Relaxed crystal structures

Li2NpS3 (Cmmm), relaxed in r2SCAN:
{"group": "Cmmm", "cell": {"a": 5.412, "b": 11.868, "c": 4.038}, "sites": [["Li", "4i", 0, 0.1409, 0], ["Np", "2c", 0.5, 0, 0.5], ["S", "2d", 0, 0, 0.5], ["S", "4i", 0, 0.3517, 0]]}

Li5S2Cl (P3m1), relaxed in r2SCAN:
{"group": "P3m1", "cell": {"a": 4.001, "c": 9.782}, "sites": [["Cl", "1a", 0, 0, 0], ["S", "1b", "1/3", "2/3", 0.3146], ["S", "1c", "2/3", "1/3", 0.6553], ["Li", "1b", "1/3", "2/3", 0.0616], ["Li", "1a", 0, 0, 0.2486], ["Li", "1c", "2/3", "1/3", 0.4108], ["Li", "1b", "1/3", "2/3", 0.5783], ["Li", "1a", 0, 0, 0.7438]]}

Li5S2Cl (R3m), relaxed in r2SCAN:
{"group": "R3m", "cell": {"a": 3.992, "c": 29.195}, "sites": [["Cl", "3a", 0, 0, 0], ["S", "3a", 0, 0, 0.7724], ["S", "3a", 0, 0, 0.553], ["Li", "3a", 0, 0, 0.6869], ["Li", "3a", 0, 0, 0.0826], ["Li", "3a", 0, 0, 0.4706], ["Li", "3a", 0, 0, 0.8598], ["Li", "3a", 0, 0, 0.2483]]}

Li5S2Cl (Imm2), relaxed in r2SCAN:
{"group": "Imm2", "cell": {"a": 3.949, "b": 12.133, "c": 5.778}, "sites": [["Cl", "2a", 0, 0, 0], ["S", "4d", 0, 0.3259, 0.9512], ["Li", "2b", 0.5, 0, 0.2656], ["Li", "4d", 0.5, 0.3441, 0.2023], ["Li", "4d", 0.5, 0.3209, 0.7189]]}

Li5S2Br (P3m1), relaxed in r2SCAN:
{"group": "P3m1", "cell": {"a": 4.041, "c": 10.154}, "sites": [["Br", "1a", 0, 0, 0], ["S", "1b", "1/3", "2/3", 0.322], ["S", "1c", "2/3", "1/3", 0.6491], ["Li", "1b", "1/3", "2/3", 0.0818], ["Li", "1a", 0, 0, 0.2598], ["Li", "1c", "2/3", "1/3", 0.4147], ["Li", "1b", "1/3", "2/3", 0.5771], ["Li", "1a", 0, 0, 0.7345]]}

Li4MgS3 (R-3m), relaxed in r2SCAN:
{"group": "R-3m", "cell": {"a": 3.9, "c": 28.69}, "sites": [["Mg", "3a", 0, 0, 0], ["S", "3b", 0, 0, 0.5], ["S", "6c", 0, 0, 0.7173], ["Li", "6c", 0, 0, 0.4135], ["Li", "6c", 0, 0, 0.8038]]}
